Relaxed structures: P63mc PbI2(0001) [4H polytype] on I-42d CuInS2(110)

7 cells of PbI2(0001) on 3 of CuInS2(110), with [1-100] along [1-10]; the film is strained by +4.1% and −1.8% in the plane and −1.3% along its normal. The learned potential PET-MAD placed the film on the substrate, for up to three pairs of terminations. DFT then relaxed up to 6 Å on each side of the interface, with the rest of the substrate held and the rest of the film rigid, and the same atoms of each slab alone.

The interface (36 Cu, 56 I, 36 In, 28 Pb and 72 S atoms), relaxed in r2SCAN+rVV10:
228
Lattice="4.4591 6.3681 0 -15.8712 6.3681 0 0 0 64" pbc="T T F"
S -5.731 3.769 7.397
S 1.046 3.769 7.397
S -8.048 10.137 7.397
S -1.075 0.843 7.521
S -10.17 7.211 7.521
S -3.393 7.211 7.521
In -12.204 5.997 8.13
In -5.427 5.997 8.13
In 1.35 5.997 8.13
Cu -0.854 2.984 8.197
Cu -9.948 9.352 8.197
Cu -3.172 9.352 8.197
Cu -4.719 3.312 9.379
Cu 2.058 3.312 9.379
Cu -7.037 9.68 9.379
S -9.212 3.916 9.466
S -2.435 3.916 9.466
In -15.804 6.399 9.546
In -9.027 6.399 9.546
In -2.251 6.399 9.546
S -11.529 10.284 9.466
S -13.542 7.344 9.687
S -6.765 7.344 9.687
S 0.012 7.344 9.687
S -5.639 4.064 11.372
S 1.138 4.064 11.372
S -7.957 10.432 11.372
In -1.183 3.179 11.481
Cu -12.465 6.367 11.481
Cu -5.688 6.367 11.481
Cu 1.089 6.367 11.481
In -10.278 9.547 11.481
In -3.501 9.547 11.481
S -1.186 0.704 11.606
S -10.28 7.072 11.606
S -3.504 7.072 11.606
S -13.684 7.072 13.318
S -6.908 7.072 13.318
S -0.131 7.072 13.318
Cu 0 0 13.431
In -4.547 3.184 13.431
In 2.229 3.184 13.431
Cu -9.095 6.368 13.431
Cu -2.318 6.368 13.431
In -6.865 9.552 13.431
S -9.008 4.072 13.544
S -2.231 4.072 13.544
S -11.325 10.441 13.544
S -1.072 0.888 15.261
S -10.167 7.256 15.261
S -3.39 7.256 15.261
Cu -7.936 3.184 15.374
Cu -1.159 3.184 15.374
In -12.483 6.368 15.374
In -5.706 6.368 15.374
In 1.071 6.368 15.374
Cu -10.253 9.552 15.374
S -5.749 3.888 15.487
S 1.028 3.888 15.487
S -8.066 10.256 15.487
S -9.137 3.888 17.205
S -2.36 3.888 17.205
S -11.455 10.256 17.205
In 0 0 17.318
Cu -4.547 3.184 17.318
Cu 2.229 3.184 17.318
In -9.095 6.368 17.318
In -2.318 6.368 17.318
Cu -6.865 9.552 17.318
S -13.555 7.256 17.431
S -6.778 7.256 17.431
S -0.001 7.256 17.431
S -5.619 4.072 19.148
S 1.157 4.072 19.148
S -7.937 10.441 19.148
In -7.936 3.184 19.261
In -1.159 3.184 19.261
Cu -12.483 6.368 19.261
Cu -5.706 6.368 19.261
Cu 1.071 6.368 19.261
In -10.253 9.552 19.261
S -1.202 0.704 19.374
S -10.296 7.072 19.374
S -3.519 7.072 19.374
S -13.684 7.072 21.092
S -6.908 7.072 21.092
S -0.131 7.072 21.092
Cu 0 0 21.205
In -4.547 3.184 21.205
In 2.229 3.184 21.205
Cu -9.095 6.368 21.205
Cu -2.318 6.368 21.205
In -6.865 9.552 21.205
S -9.008 4.072 21.318
S -2.231 4.072 21.318
S -11.325 10.441 21.318
S -1.072 0.888 23.035
S -10.167 7.256 23.035
S -3.39 7.256 23.035
Cu -7.936 3.184 23.148
Cu -1.159 3.184 23.148
In -12.483 6.368 23.148
In -5.706 6.368 23.148
In 1.071 6.368 23.148
Cu -10.253 9.552 23.148
S -5.749 3.888 23.261
S 1.028 3.888 23.261
S -8.066 10.256 23.261
S -9.123 3.883 24.972
S -2.358 3.88 24.971
S -11.461 10.251 24.968
Cu -4.548 3.198 25.107
Cu 2.217 3.195 25.117
In -9.108 6.361 25.089
In -2.329 6.356 25.089
In 4.44 6.362 25.092
Cu -6.854 9.555 25.1
S -13.575 7.258 25.207
S -6.787 7.252 25.218
S -0.019 7.264 25.204
S -5.565 4.145 26.947
S 1.13 4.132 26.919
S -7.933 10.509 26.901
In -7.844 3.218 27.01
In -1.157 3.184 27.042
In -10.215 9.573 27.017
S -1.284 0.704 27.117
S -10.389 7.093 27.1
S -3.576 7.106 27.119
Cu 0.929 6.44 27.15
Cu -12.637 6.451 27.174
Cu -5.819 6.457 27.196
Cu -8.842 6.192 28.406
Cu -1.997 6.217 28.409
Cu -11.133 12.544 28.42
In -6.589 9.187 28.475
In -13.424 9.236 28.566
In -4.371 2.968 28.776
S -9.005 4.048 29.028
S -2.208 4.08 29.087
S -13.665 6.942 29.127
S -6.909 6.929 29.133
S -0.061 6.982 29.102
S -11.329 10.404 29.055
I -5.565 3.887 31.724
I -1.743 1.162 31.948
I -9.701 6.689 31.93
I -5.314 8.593 32.121
I -13.529 9.534 32.056
I -9.157 11.133 32.061
I -1.438 5.804 32.181
Pb -6.933 6.337 33.636
Pb -2.959 3.56 33.769
Pb -14.978 7.206 33.793
Pb -10.781 9.048 33.836
Pb -2.675 8.187 33.919
Pb -11.049 4.56 33.959
Pb 1.2 5.494 33.972
I -4.289 5.994 35.561
I -8.111 8.57 35.622
I -0.356 3.194 35.662
I -8.315 4.245 35.719
I -12.364 6.93 35.729
I -11.957 11.445 35.724
I -0.05 7.869 35.782
I -1.886 1.03 38.975
I -5.783 3.759 38.975
I -1.605 5.579 38.975
I -9.681 6.489 38.975
I -5.503 8.308 38.975
I -13.578 9.218 38.975
I -9.4 11.037 38.975
Pb -0.367 3.2 40.822
Pb -8.443 4.109 40.822
Pb -4.265 5.929 40.822
Pb -12.341 6.838 40.822
Pb -0.086 7.748 40.822
Pb -8.162 8.658 40.822
Pb -12.06 11.387 40.822
I -3.03 3.539 42.675
I 1.148 5.358 42.675
I -6.928 6.268 42.675
I -15.004 7.178 42.675
I -2.75 8.088 42.675
I -10.826 8.997 42.675
I -6.647 10.817 42.675
I -1.806 1.143 45.942
I -5.704 3.872 45.942
I -1.525 5.691 45.942
I -9.601 6.601 45.942
I -5.423 8.42 45.942
I -13.499 9.33 45.942
I -9.321 11.15 45.942
Pb -3.043 3.522 47.791
Pb 1.135 5.342 47.791
Pb -6.941 6.251 47.791
Pb -15.017 7.161 47.791
Pb -2.763 8.071 47.791
Pb -10.839 8.98 47.791
Pb -6.66 10.8 47.791
I -0.376 3.181 49.643
I -8.452 4.091 49.643
I -4.274 5.91 49.643
I -12.35 6.82 49.643
I -0.096 7.73 49.643
I -8.172 8.64 49.643
I -12.069 11.369 49.643
I -1.942 0.939 52.904
I -5.84 3.668 52.904
I -1.661 5.488 52.904
I -9.737 6.398 52.904
I -5.559 8.217 52.904
I -13.635 9.127 52.904
I -9.457 10.946 52.904
Pb -0.426 3.107 54.748
Pb -8.502 4.017 54.748
Pb -4.323 5.836 54.748
Pb -12.399 6.746 54.748
Pb -0.145 7.656 54.748
Pb -8.221 8.566 54.748
Pb -12.119 11.295 54.748
I -3.088 3.455 56.602
I 1.091 5.274 56.602
I -6.985 6.184 56.602
I -15.061 7.094 56.602
I -2.807 8.003 56.602
I -10.883 8.913 56.602
I -6.705 10.733 56.602

The strained slab of P63mc PbI2(0001) [4H polytype] alone (56 I and 28 Pb atoms), relaxed in r2SCAN+rVV10:
84
Lattice="4.4591 6.3681 0 -15.8712 6.3681 0 0 0 38.4" pbc="T T F"
I -1.736 1.244 6.886
I -5.633 3.972 6.888
I -1.456 5.793 6.89
I -9.528 6.702 6.887
I -5.354 8.523 6.887
I -13.428 9.429 6.888
I -9.252 11.247 6.888
Pb -2.973 3.624 8.742
Pb -11.049 4.535 8.742
Pb 1.206 5.442 8.742
Pb -6.869 6.354 8.742
Pb -14.948 7.264 8.742
Pb -2.694 8.174 8.742
Pb -10.767 9.081 8.742
I -0.319 3.269 10.588
I -8.394 4.18 10.59
I -4.214 5.998 10.589
I -12.293 6.908 10.588
I -0.038 7.816 10.587
I -8.112 8.728 10.588
I -12.009 11.455 10.587
I -1.889 1.023 13.887
I -5.786 3.752 13.887
I -1.608 5.572 13.887
I -9.684 6.481 13.887
I -5.506 8.301 13.887
I -13.582 9.21 13.887
I -9.403 11.03 13.887
Pb -0.37 3.192 15.734
Pb -8.446 4.102 15.734
Pb -4.268 5.921 15.734
Pb -12.344 6.831 15.734
Pb -0.09 7.741 15.734
Pb -8.165 8.65 15.734
Pb -12.063 11.38 15.734
I -3.034 3.531 17.586
I 1.145 5.351 17.586
I -6.931 6.261 17.586
I -15.007 7.17 17.586
I -2.753 8.08 17.586
I -10.829 8.99 17.586
I -6.651 10.809 17.586
I -1.809 1.135 20.854
I -5.707 3.864 20.854
I -1.529 5.684 20.854
I -9.605 6.593 20.854
I -5.426 8.413 20.854
I -13.502 9.323 20.854
I -9.324 11.142 20.854
Pb -3.046 3.515 22.703
Pb 1.132 5.334 22.703
Pb -6.944 6.244 22.703
Pb -15.02 7.154 22.703
Pb -2.766 8.063 22.703
Pb -10.842 8.973 22.703
Pb -6.663 10.792 22.703
I -0.38 3.174 24.555
I -8.455 4.084 24.555
I -4.277 5.903 24.555
I -12.353 6.813 24.555
I -0.099 7.722 24.555
I -8.175 8.632 24.555
I -12.072 11.361 24.555
I -1.945 0.932 27.815
I -5.843 3.661 27.815
I -1.665 5.481 27.815
I -9.741 6.39 27.815
I -5.562 8.21 27.815
I -13.638 9.12 27.815
I -9.46 10.939 27.815
Pb -0.429 3.1 29.659
Pb -8.505 4.009 29.659
Pb -4.327 5.829 29.659
Pb -12.403 6.739 29.659
Pb -0.148 7.648 29.659
Pb -8.224 8.558 29.659
Pb -12.122 11.287 29.659
I -3.091 3.447 31.514
I 1.087 5.267 31.514
I -6.989 6.176 31.514
I -15.065 7.086 31.514
I -2.81 7.996 31.514
I -10.886 8.906 31.514
I -6.708 10.725 31.514
